Relaxed structures: F-43m GaAs(100) on F-43m BeSe(100)

8 cells of GaAs(100) on 10 of BeSe(100), with [001] along [02-1]; the film is strained by +2.0% and +2.0% in the plane and −1.8% along its normal. The learned potential PET-MAD placed the film on the substrate, for up to three pairs of terminations. DFT then relaxed up to 6 Å on each side of the interface, with the rest of the substrate held and the rest of the film rigid, and the same atoms of each slab alone.

The interface (64 As, 70 Be, 64 Ga and 70 Se atoms), relaxed in r2SCAN+rVV10:
268
Lattice="-3.6455 10.9365 0 -10.9365 -3.6455 0 0 0 51.84" pbc="T T F"
Be -9.101 -1.821 6.791
Be -12.747 1.825 6.791
Be -5.456 1.825 6.791
Be -9.101 5.47 6.791
Be -5.456 9.116 6.791
Se -5.467 -0.166 6.866
Se -9.114 0.169 6.866
Se -1.823 0.169 6.866
Se -9.112 3.479 6.866
Se -1.821 3.479 6.866
Se -12.759 3.814 6.866
Se -5.468 3.814 6.866
Se -12.758 7.125 6.866
Se -5.467 7.125 6.866
Se -9.114 7.46 6.866
Be -10.935 -3.645 8.202
Be -10.936 -0.004 8.205
Be -7.29 0 8.202
Be -3.645 -0.004 8.205
Be -10.935 3.646 8.202
Be -7.29 3.641 8.205
Be -3.644 3.646 8.202
Be -10.936 7.287 8.205
Be -7.29 7.291 8.202
Be -3.645 7.287 8.205
Se -10.93 -1.826 9.511
Se -7.296 -1.824 9.508
Se -10.942 1.822 9.508
Se -7.284 1.82 9.511
Se -3.651 1.822 9.508
Se -10.93 5.465 9.511
Se -7.296 5.467 9.508
Se -3.639 5.465 9.511
Se -7.284 9.111 9.511
Se -3.651 9.113 9.508
Be -9.113 -1.823 10.797
Be -5.468 -1.822 10.787
Be -9.114 1.823 10.787
Be -5.468 1.823 10.797
Be -1.823 1.823 10.787
Be -12.759 5.469 10.787
Be -9.113 5.468 10.797
Be -5.468 5.469 10.787
Be -1.822 5.468 10.797
Be -5.468 9.114 10.797
Se -9.114 0 12.071
Se -5.468 0 12.071
Se -1.823 0 12.071
Se -12.759 3.646 12.071
Se -9.114 3.645 12.071
Se -5.468 3.646 12.071
Se -1.823 3.646 12.071
Se -12.759 7.291 12.071
Se -9.114 7.291 12.071
Se -5.468 7.291 12.071
Be -10.937 0 13.36
Be -7.291 0 13.36
Be -3.646 0 13.36
Be 0 0 13.36
Be -10.937 3.646 13.36
Be -7.291 3.646 13.36
Be -3.646 3.646 13.36
Be -10.937 7.291 13.36
Be -7.291 7.291 13.36
Be -3.646 7.291 13.36
Se -10.937 -1.823 14.649
Se -7.291 -1.823 14.649
Se -10.937 1.823 14.649
Se -7.291 1.823 14.649
Se -3.646 1.823 14.649
Se -10.937 5.468 14.649
Se -7.291 5.468 14.649
Se -3.646 5.468 14.649
Se -7.291 9.114 14.649
Se -3.646 9.114 14.649
Be -9.114 -1.823 15.938
Be -5.468 -1.823 15.938
Be -9.114 1.823 15.938
Be -5.468 1.823 15.938
Be -1.823 1.823 15.938
Be -12.759 5.468 15.938
Be -9.114 5.468 15.938
Be -5.468 5.468 15.938
Be -1.823 5.468 15.938
Be -5.468 9.114 15.938
Se -9.114 0 17.227
Se -5.468 0 17.227
Se -1.823 0 17.227
Se -12.759 3.646 17.227
Se -9.114 3.645 17.227
Se -5.468 3.646 17.227
Se -1.823 3.646 17.227
Se -12.759 7.291 17.227
Se -9.114 7.291 17.227
Se -5.468 7.291 17.227
Be -10.95 0.008 18.522
Be -7.277 0.007 18.5
Be -3.65 -0.028 18.503
Be -7.285 3.638 18.49
Be -3.631 3.624 18.512
Be -10.959 3.674 18.51
Be -14.573 7.285 18.514
Be -10.939 7.283 18.543
Be -7.308 7.294 18.504
Be -3.631 7.322 18.495
Se -7.332 5.452 19.721
Se -10.926 -1.814 19.805
Se -7.268 -1.779 19.811
Se -7.219 1.817 19.782
Se -3.593 1.777 19.795
Se -10.939 1.869 19.844
Se -10.995 5.439 19.842
Se -3.632 5.489 19.761
Se -7.335 9.112 19.797
Se -3.655 9.114 19.809
Be -9.019 1.974 21.038
Be -5.53 5.461 20.978
Be -9.082 -1.77 21.066
Be -1.794 1.573 21.11
Be -5.376 1.875 21.091
Be -9.11 5.394 21.075
Be -1.868 5.495 21.061
Be -5.505 9.048 21.066
Be -5.474 -1.825 21.164
Be -12.834 5.557 21.176
Se -9.345 7.212 22.247
Se -1.763 3.546 22.322
Se -5.185 3.719 22.259
Se -5.784 7.224 22.281
Se -9.051 0.193 22.374
Se -8.988 3.649 22.428
Se -12.868 7.466 22.35
Se -1.768 -0.207 22.451
Se -5.371 0.032 22.546
Se -12.883 3.703 22.594
Be -4.004 6.629 23.104
Be -10.906 0.628 23.308
Be -6.996 3.536 23.26
Be -3.509 -0.364 23.735
Ga -7.236 0.502 24.099
Be -8.913 -2.96 24.326
Ga -8.963 6.728 24.485
Ga -1.884 2.959 24.679
Ga -3.011 8.213 24.718
As -6.634 2.64 25.27
As -10.047 4.713 25.322
As -4.332 6.303 25.329
As -7.811 8.643 25.345
As -11.413 1.106 25.421
As -8.055 -1.246 25.498
As -2.825 0.943 25.461
As -13.444 6.599 25.74
Ga -4.639 2.002 26.734
Ga -8.282 3.736 26.74
Ga -6.202 7.4 26.733
Ga -2.493 5.604 26.817
Ga -6.074 -1.758 26.864
Ga -9.762 -0.029 26.863
Ga -0.9 0.106 26.898
Ga -11.519 5.63 27.008
As -3.525 3.764 28.142
As -7.137 5.527 28.104
As -5.355 0.16 28.223
As -8.981 1.888 28.228
As -5.329 9.158 28.24
As -10.824 -1.746 28.251
As -12.55 3.753 28.256
As -10.69 7.461 28.347
Ga -8.96 -2.63 29.629
Ga -3.518 -0.802 29.594
Ga -7.161 1.026 29.622
Ga -10.766 2.799 29.631
Ga -1.714 2.848 29.597
Ga -5.333 4.681 29.568
Ga -8.885 6.445 29.615
Ga -3.477 8.293 29.615
As -8.049 -0.813 30.996
As -11.695 1.01 30.996
As -2.581 1.01 30.996
As -6.227 2.833 30.996
As -9.872 4.655 30.996
As -13.518 6.478 30.996
As -4.404 6.478 30.996
As -8.049 8.301 30.996
Ga -6.227 -1.724 32.382
Ga -9.872 0.098 32.382
Ga -0.758 0.098 32.382
Ga -4.404 1.921 32.382
Ga -8.049 3.744 32.382
Ga -11.695 5.567 32.382
Ga -2.581 5.567 32.382
Ga -6.227 7.389 32.382
As -10.783 -1.724 33.768
As -5.315 0.098 33.768
As -8.961 1.921 33.768
As -12.606 3.744 33.768
As -3.493 3.744 33.768
As -7.138 5.567 33.768
As -10.783 7.389 33.768
As -5.315 9.212 33.768
Ga -8.961 -2.636 35.154
Ga -3.493 -0.813 35.154
Ga -7.138 1.01 35.154
Ga -10.783 2.833 35.154
Ga -1.67 2.833 35.154
Ga -5.315 4.655 35.154
Ga -8.961 6.478 35.154
Ga -3.493 8.301 35.154
As -8.049 -0.813 36.541
As -11.695 1.01 36.541
As -2.581 1.01 36.541
As -6.227 2.833 36.541
As -9.872 4.655 36.541
As -13.518 6.478 36.541
As -4.404 6.478 36.541
As -8.049 8.301 36.541
Ga -6.227 -1.724 37.927
Ga -9.872 0.098 37.927
Ga -0.758 0.098 37.927
Ga -4.404 1.921 37.927
Ga -8.049 3.744 37.927
Ga -11.695 5.567 37.927
Ga -2.581 5.567 37.927
Ga -6.227 7.389 37.927
As -10.783 -1.724 39.313
As -5.315 0.098 39.313
As -8.961 1.921 39.313
As -12.606 3.744 39.313
As -3.493 3.744 39.313
As -7.138 5.567 39.313
As -10.783 7.389 39.313
As -5.315 9.212 39.313
Ga -8.961 -2.636 40.699
Ga -3.493 -0.813 40.699
Ga -7.138 1.01 40.699
Ga -10.783 2.833 40.699
Ga -1.67 2.833 40.699
Ga -5.315 4.655 40.699
Ga -8.961 6.478 40.699
Ga -3.493 8.301 40.699
As -8.046 -0.813 42.078
As -11.693 1.007 42.077
As -2.578 1.01 42.078
As -6.225 2.83 42.077
As -9.869 4.656 42.078
As -13.516 6.476 42.077
As -4.401 6.478 42.078
As -8.048 8.298 42.077
Ga -6.225 -1.725 43.499
Ga -9.87 0.095 43.496
Ga -0.756 0.098 43.499
Ga -4.401 1.918 43.496
Ga -8.047 3.743 43.499
Ga -11.692 5.563 43.496
Ga -2.579 5.566 43.499
Ga -6.224 7.386 43.496
As -11.009 -1.612 44.981
As -5.541 0.211 44.981
As -8.729 1.804 44.977
As -3.26 3.626 44.977
As -12.832 3.857 44.981
As -7.364 5.679 44.981
As -10.551 7.272 44.977
As -5.083 9.095 44.977
Ga -8.961 -2.643 45.059
Ga -3.493 -0.821 45.059
Ga -10.784 2.825 45.059
Ga -5.315 4.648 45.059

The strained slab of F-43m GaAs(100) alone (64 As and 64 Ga atoms), relaxed in r2SCAN+rVV10:
128
Lattice="-3.6455 10.9365 0 -10.9365 -3.6455 0 0 0 33.6" pbc="T T F"
Ga -7.138 1.014 6.847
Ga -1.668 2.837 6.848
Ga -8.96 6.482 6.847
Ga -3.491 8.305 6.846
As -8.162 -1.034 6.968
As -2.693 0.788 6.969
As -11.581 1.24 6.968
As -6.113 3.063 6.967
As -9.985 4.434 6.968
As -4.516 6.256 6.968
As -13.403 6.708 6.966
As -7.936 8.532 6.968
Ga -6.226 -1.72 8.463
Ga -9.872 0.103 8.463
Ga -0.757 0.102 8.463
Ga -4.404 1.926 8.463
Ga -8.049 3.748 8.463
Ga -11.695 5.571 8.463
Ga -2.581 5.571 8.463
Ga -6.226 7.393 8.463
As -10.78 -1.722 9.874
As -5.312 0.101 9.874
As -8.963 1.927 9.874
As -12.603 3.747 9.874
As -3.495 3.749 9.874
As -7.135 5.57 9.874
As -10.786 7.395 9.874
As -5.318 9.217 9.874
Ga -8.96 -2.631 11.259
Ga -3.492 -0.809 11.259
Ga -7.138 1.014 11.255
Ga -10.783 2.837 11.259
Ga -1.669 2.837 11.256
Ga -5.315 4.66 11.259
Ga -8.96 6.482 11.256
Ga -3.492 8.305 11.255
As -8.049 -0.808 12.643
As -11.695 1.014 12.643
As -2.581 1.014 12.643
As -6.227 2.837 12.643
As -9.872 4.66 12.643
As -13.518 6.483 12.643
As -4.404 6.483 12.643
As -8.049 8.305 12.643
Ga -6.227 -1.72 14.029
Ga -9.872 0.103 14.029
Ga -0.758 0.103 14.029
Ga -4.404 1.926 14.029
Ga -8.049 3.748 14.029
Ga -11.695 5.571 14.029
Ga -2.581 5.571 14.029
Ga -6.227 7.394 14.029
As -10.783 -1.72 15.416
As -5.315 0.103 15.416
As -8.961 1.926 15.416
As -12.606 3.748 15.416
As -3.493 3.748 15.416
As -7.138 5.571 15.416
As -10.783 7.394 15.416
As -5.315 9.217 15.416
Ga -8.961 -2.631 16.802
Ga -3.493 -0.808 16.802
Ga -7.138 1.014 16.802
Ga -10.783 2.837 16.802
Ga -1.67 2.837 16.802
Ga -5.315 4.66 16.802
Ga -8.961 6.483 16.802
Ga -3.493 8.305 16.802
As -8.049 -0.808 18.188
As -11.695 1.014 18.188
As -2.581 1.014 18.188
As -6.227 2.837 18.188
As -9.872 4.66 18.188
As -13.518 6.483 18.188
As -4.404 6.483 18.188
As -8.049 8.305 18.188
Ga -6.227 -1.72 19.574
Ga -9.872 0.103 19.574
Ga -0.758 0.103 19.574
Ga -4.404 1.926 19.574
Ga -8.049 3.748 19.574
Ga -11.695 5.571 19.574
Ga -2.581 5.571 19.574
Ga -6.227 7.394 19.574
As -10.783 -1.72 20.96
As -5.315 0.103 20.96
As -8.961 1.926 20.96
As -12.606 3.748 20.96
As -3.493 3.748 20.96
As -7.138 5.571 20.96
As -10.783 7.394 20.96
As -5.315 9.217 20.96
Ga -8.961 -2.631 22.347
Ga -3.493 -0.808 22.347
Ga -7.138 1.014 22.347
Ga -10.783 2.837 22.347
Ga -1.67 2.837 22.347
Ga -5.315 4.66 22.347
Ga -8.961 6.483 22.347
Ga -3.493 8.305 22.347
As -8.046 -0.808 23.725
As -11.693 1.012 23.725
As -2.578 1.015 23.725
As -6.225 2.835 23.725
As -9.869 4.66 23.725
As -13.516 6.48 23.725
As -4.401 6.483 23.725
As -8.048 8.303 23.725
Ga -6.225 -1.721 25.146
Ga -9.87 0.099 25.144
Ga -0.756 0.102 25.146
Ga -4.401 1.922 25.144
Ga -8.047 3.748 25.146
Ga -11.692 5.568 25.144
Ga -2.579 5.57 25.146
Ga -6.224 7.39 25.144
As -11.009 -1.607 26.629
As -5.541 0.216 26.629
As -8.729 1.808 26.625
As -3.26 3.631 26.625
As -12.832 3.861 26.629
As -7.364 5.684 26.629
As -10.551 7.276 26.625
As -5.083 9.099 26.625
Ga -8.961 -2.639 26.707
Ga -3.493 -0.816 26.707
Ga -10.784 2.829 26.707
Ga -5.315 4.652 26.707

The interface (64 As, 70 Be, 64 Ga and 70 Se atoms), relaxed in r2SCAN+rVV10:
268
Lattice="-3.6455 10.9365 0 -10.9365 -3.6455 0 0 0 56" pbc="T T F"
Se -5.472 -0.001 7.452
Se -9.117 3.645 7.452
Se -1.826 3.645 7.452
Se -12.763 7.29 7.452
Se -5.472 7.29 7.452
Be -11.416 -0.001 9.002
Be -6.823 -0.001 9
Be -4.125 -0.001 9.002
Be -10.468 3.644 9
Be -7.77 3.645 9.002
Be -3.177 3.644 9
Be -14.114 7.29 9
Be -11.416 7.29 9.002
Be -6.823 7.29 9
Be -4.125 7.29 9.002
Se -10.936 -1.824 10.157
Se -7.295 -1.823 10.158
Se -10.94 1.822 10.158
Se -7.291 1.821 10.157
Se -3.649 1.822 10.158
Se -10.936 5.466 10.157
Se -7.295 5.468 10.158
Se -3.645 5.466 10.157
Se -7.291 9.112 10.157
Se -3.649 9.113 10.158
Be -9.116 -1.798 11.458
Be -12.761 1.847 11.458
Be -9.115 1.795 11.454
Be -5.47 1.847 11.458
Be -1.824 1.795 11.454
Be -12.761 5.441 11.454
Be -5.47 5.441 11.454
Be -9.116 5.493 11.458
Be -9.115 9.086 11.454
Be -5.47 9.138 11.458
Se -9.113 0 12.748
Se -5.468 -0.004 12.725
Se -1.822 0 12.748
Se -12.758 3.645 12.748
Se -9.113 3.642 12.725
Se -5.468 3.645 12.748
Se -1.822 3.642 12.725
Se -12.758 7.287 12.725
Se -9.113 7.291 12.748
Se -5.468 7.287 12.725
Be -10.937 0 14.016
Be -7.291 0 14.016
Be -3.646 0 14.016
Be 0 0 14.016
Be -10.937 3.646 14.016
Be -7.291 3.646 14.016
Be -3.646 3.646 14.016
Be -10.937 7.291 14.016
Be -7.291 7.291 14.016
Be -3.646 7.291 14.016
Se -10.937 -1.823 15.304
Se -7.291 -1.823 15.304
Se -10.937 1.823 15.304
Se -7.291 1.823 15.304
Se -3.646 1.823 15.304
Se -10.937 5.468 15.304
Se -7.291 5.468 15.304
Se -3.646 5.468 15.304
Se -7.291 9.114 15.304
Se -3.646 9.114 15.304
Be -9.114 -1.823 16.593
Be -5.468 -1.823 16.593
Be -9.114 1.823 16.593
Be -5.468 1.823 16.593
Be -1.823 1.823 16.593
Be -12.759 5.468 16.593
Be -9.114 5.468 16.593
Be -5.468 5.468 16.593
Be -1.823 5.468 16.593
Be -5.468 9.114 16.593
Se -9.114 0 17.882
Se -5.468 0 17.882
Se -1.823 0 17.882
Se -12.759 3.646 17.882
Se -9.114 3.645 17.882
Se -5.468 3.646 17.882
Se -1.823 3.646 17.882
Se -12.759 7.291 17.882
Se -9.114 7.291 17.882
Se -5.468 7.291 17.882
Be -10.937 0 19.171
Be -7.291 0 19.171
Be -3.646 0 19.171
Be 0 0 19.171
Be -10.937 3.646 19.171
Be -7.291 3.646 19.171
Be -3.646 3.646 19.171
Be -10.937 7.291 19.171
Be -7.291 7.291 19.171
Be -3.646 7.291 19.171
Se -7.29 -1.83 20.421
Se -7.28 1.822 20.446
Se -10.95 5.469 20.444
Se -10.97 -1.831 20.458
Se -10.962 1.818 20.467
Se -3.701 1.821 20.484
Se -7.218 5.486 20.465
Se -3.644 5.463 20.462
Se -7.283 9.112 20.485
Se -3.647 9.114 20.459
Be -9.077 5.512 21.646
Be -9.104 -1.82 21.661
Be -5.502 -1.792 21.742
Be -9.108 1.812 21.682
Be -12.78 5.431 21.728
Be -1.885 1.791 21.757
Be -5.524 1.859 21.847
Be -1.857 5.417 21.766
Be -5.436 9.081 21.804
Be -5.39 5.481 21.862
Se -8.998 3.679 22.875
Se -9.151 -0.043 22.964
Se -12.744 7.294 23.015
Se -9.051 7.313 22.968
Se -5.686 -0.008 23.081
Se -1.958 -0.035 23.056
Se -12.745 3.606 23.096
Se -1.943 3.605 23.065
Se -5.482 3.676 23.192
Se -5.234 7.3 23.152
Be -10.813 3.992 23.891
Be -10.999 -3.263 23.957
Be -10.99 -0.142 24.103
Be -10.872 6.996 24.088
Be -7.123 7.322 24.27
Be -7.498 0.218 24.434
Be -7.338 3.844 24.491
Be -4.105 -0.021 24.561
Be -3.725 3.445 24.614
Be -3.374 7.198 24.741
Se -10.474 5.393 25.408
Se -0.596 1.651 25.544
Se -7.254 9.058 25.482
Se -7.931 2.062 25.559
As -7.17 5.776 25.81
Se -3.251 5.229 25.85
As -4.174 1.654 25.952
As -10.429 0.094 26.191
As -2.985 8.635 26.65
Ga -8.224 -1.096 26.843
Ga -5.237 5.776 27.234
Ga -8.296 7.66 27.237
Ga -6.237 2.043 27.299
Ga -4.029 10.724 27.423
Ga -12.366 0.736 27.504
Ga -11.527 4.785 27.516
Ga -2.779 0.513 27.609
As -9.519 -2.664 28.609
As -4.229 7.645 28.561
As -7.581 0.529 28.692
As -11.408 2.618 28.693
As -5.975 4.066 28.737
As -9.801 6.23 28.684
As -4.128 -1.258 28.774
As -2.272 2.575 28.909
Ga -9.419 1.634 29.997
Ga -7.836 5.203 30.001
Ga -2.345 6.998 30.111
Ga -11.546 7.153 30.113
Ga -5.902 8.907 30.09
Ga -11.266 -1.878 30.157
Ga -5.905 -0.345 30.196
Ga -4.155 3.386 30.211
As -6.829 7.029 31.43
As -1.313 -0.173 31.454
As -10.41 -0.087 31.52
As -5.032 1.536 31.54
As -8.662 3.44 31.482
As -12.36 5.232 31.463
As -3.219 5.221 31.538
As -6.877 -2.095 31.564
Ga -8.661 -1.133 32.885
Ga -12.307 0.69 32.885
Ga -3.193 0.69 32.885
Ga -6.838 2.513 32.885
Ga -10.484 4.336 32.885
Ga -14.129 6.158 32.885
Ga -5.016 6.158 32.885
Ga -8.661 7.981 32.885
As -9.572 -2.955 34.271
As -4.104 -1.133 34.271
As -7.75 0.69 34.271
As -11.395 2.513 34.271
As -2.281 2.513 34.271
As -5.927 4.335 34.271
As -9.573 6.158 34.271
As -4.104 7.981 34.271
Ga -11.395 -2.044 35.657
Ga -5.927 -0.221 35.657
Ga -9.573 1.601 35.657
Ga -13.218 3.424 35.657
Ga -4.104 3.424 35.657
Ga -7.75 5.247 35.657
Ga -11.395 7.07 35.657
Ga -5.927 8.892 35.657
As -6.838 -2.044 37.043
As -10.484 -0.221 37.043
As -1.37 -0.221 37.043
As -5.016 1.601 37.043
As -8.661 3.424 37.043
As -12.307 5.247 37.043
As -3.193 5.247 37.043
As -6.838 7.07 37.043
Ga -8.661 -1.133 38.43
Ga -12.307 0.69 38.43
Ga -3.193 0.69 38.43
Ga -6.838 2.513 38.43
Ga -10.484 4.336 38.43
Ga -14.129 6.158 38.43
Ga -5.016 6.158 38.43
Ga -8.661 7.981 38.43
As -9.572 -2.955 39.816
As -4.104 -1.133 39.816
As -7.75 0.69 39.816
As -11.395 2.513 39.816
As -2.281 2.513 39.816
As -5.927 4.335 39.816
As -9.573 6.158 39.816
As -4.104 7.981 39.816
Ga -11.395 -2.044 41.202
Ga -5.927 -0.221 41.202
Ga -9.573 1.601 41.202
Ga -13.218 3.424 41.202
Ga -4.104 3.424 41.202
Ga -7.75 5.247 41.202
Ga -11.395 7.07 41.202
Ga -5.927 8.892 41.202
As -6.838 -2.044 42.588
As -10.484 -0.221 42.588
As -1.37 -0.221 42.588
As -5.016 1.601 42.588
As -8.661 3.424 42.588
As -12.307 5.247 42.588
As -3.193 5.247 42.588
As -6.838 7.07 42.588
Ga -8.682 -1.124 43.978
Ga -12.287 0.68 43.978
Ga -3.214 0.699 43.978
Ga -6.819 2.503 43.978
Ga -10.505 4.344 43.978
Ga -14.11 6.148 43.978
Ga -5.036 6.167 43.978
Ga -8.642 7.971 43.978
As -9.567 -2.959 45.386
As -4.099 -1.136 45.386
As -7.746 0.687 45.382
As -11.39 2.51 45.386
As -2.277 2.51 45.382
As -5.922 4.332 45.386
As -9.568 6.155 45.382
As -4.1 7.978 45.382
Ga -6.157 -0.691 46.669
Ga -0.688 1.132 46.669
Ga -9.332 2.065 46.669
Ga -3.864 3.888 46.669
Ga -7.979 4.777 46.669
Ga -2.511 6.6 46.669
Ga -11.155 7.534 46.669
Ga -5.686 9.356 46.669
As -6.827 -2.048 48.442
As -1.359 -0.225 48.442
As -8.65 3.42 48.442
As -3.182 5.243 48.442

The strained slab of F-43m GaAs(100) alone (64 As and 64 Ga atoms), relaxed in r2SCAN+rVV10:
128
Lattice="-3.6455 10.9365 0 -10.9365 -3.6455 0 0 0 35.84" pbc="T T F"
As -10.517 -0.271 6.516
As -5.049 1.552 6.516
As -12.34 5.197 6.516
As -6.872 7.02 6.516
Ga -9.173 -0.93 8.288
Ga -11.85 0.409 8.288
Ga -3.705 0.893 8.288
Ga -6.381 2.232 8.288
Ga -10.996 4.539 8.288
Ga -13.672 5.877 8.288
Ga -5.528 6.361 8.288
Ga -8.204 7.7 8.288
As -9.599 -2.994 9.583
As -4.13 -1.172 9.583
As -7.778 0.652 9.582
As -11.421 2.474 9.583
As -2.31 2.474 9.582
As -5.953 4.297 9.583
As -9.601 6.12 9.582
As -4.133 7.943 9.582
Ga -11.431 -2.1 10.99
Ga -5.963 -0.277 10.99
Ga -9.59 1.582 10.992
Ga -13.254 3.368 10.99
Ga -4.122 3.404 10.992
Ga -7.786 5.191 10.99
Ga -11.413 7.05 10.992
Ga -5.945 8.873 10.992
As -6.865 -2.082 12.39
As -10.511 -0.259 12.372
As -1.397 -0.259 12.39
As -5.043 1.564 12.372
As -8.688 3.387 12.39
As -12.334 5.209 12.372
As -3.22 5.21 12.39
As -6.865 7.032 12.372
Ga -8.688 -1.17 13.764
Ga -12.333 0.653 13.764
Ga -3.22 0.653 13.764
Ga -6.865 2.476 13.764
Ga -10.511 4.299 13.764
Ga -14.156 6.121 13.764
Ga -5.042 6.121 13.764
Ga -8.688 7.944 13.764
As -9.599 -2.992 15.15
As -4.131 -1.17 15.15
As -7.776 0.653 15.15
As -11.422 2.476 15.15
As -2.308 2.476 15.15
As -5.954 4.299 15.15
As -9.599 6.121 15.15
As -4.131 7.944 15.15
Ga -11.422 -2.081 16.536
Ga -5.954 -0.258 16.536
Ga -9.599 1.565 16.536
Ga -13.245 3.387 16.536
Ga -4.131 3.387 16.536
Ga -7.776 5.21 16.536
Ga -11.422 7.033 16.536
Ga -5.954 8.856 16.536
As -6.865 -2.081 17.923
As -10.511 -0.258 17.923
As -1.397 -0.258 17.923
As -5.042 1.565 17.923
As -8.688 3.387 17.923
As -12.333 5.21 17.923
As -3.22 5.21 17.923
As -6.865 7.033 17.923
Ga -8.688 -1.17 19.309
Ga -12.333 0.653 19.309
Ga -3.22 0.653 19.309
Ga -6.865 2.476 19.309
Ga -10.511 4.299 19.309
Ga -14.156 6.121 19.309
Ga -5.042 6.121 19.309
Ga -8.688 7.944 19.309
As -9.599 -2.992 20.695
As -4.131 -1.17 20.695
As -7.776 0.653 20.695
As -11.422 2.476 20.695
As -2.308 2.476 20.695
As -5.954 4.299 20.695
As -9.599 6.121 20.695
As -4.131 7.944 20.695
Ga -11.422 -2.081 22.081
Ga -5.954 -0.258 22.081
Ga -9.599 1.565 22.081
Ga -13.245 3.387 22.081
Ga -4.131 3.387 22.081
Ga -7.776 5.21 22.081
Ga -11.422 7.033 22.081
Ga -5.954 8.856 22.081
As -6.865 -2.081 23.468
As -10.511 -0.258 23.468
As -1.397 -0.258 23.468
As -5.042 1.565 23.468
As -8.688 3.387 23.468
As -12.333 5.21 23.468
As -3.22 5.21 23.468
As -6.865 7.033 23.468
Ga -8.709 -1.161 24.857
Ga -12.314 0.643 24.857
Ga -3.24 0.662 24.857
Ga -6.845 2.466 24.857
Ga -10.531 4.308 24.857
Ga -14.136 6.112 24.857
Ga -5.063 6.13 24.857
Ga -8.668 7.934 24.857
As -9.594 -2.995 26.265
As -4.125 -1.173 26.265
As -7.772 0.65 26.262
As -11.416 2.473 26.265
As -2.304 2.473 26.262
As -5.948 4.296 26.265
As -9.595 6.119 26.262
As -4.127 7.941 26.262
Ga -6.183 -0.728 27.548
Ga -0.715 1.095 27.548
Ga -9.359 2.029 27.549
Ga -3.89 3.851 27.549
Ga -8.006 4.741 27.548
Ga -2.538 6.563 27.548
Ga -11.181 7.497 27.549
Ga -5.713 9.32 27.549
As -6.854 -2.085 29.321
As -1.385 -0.262 29.321
As -8.676 3.383 29.321
As -3.208 5.206 29.321
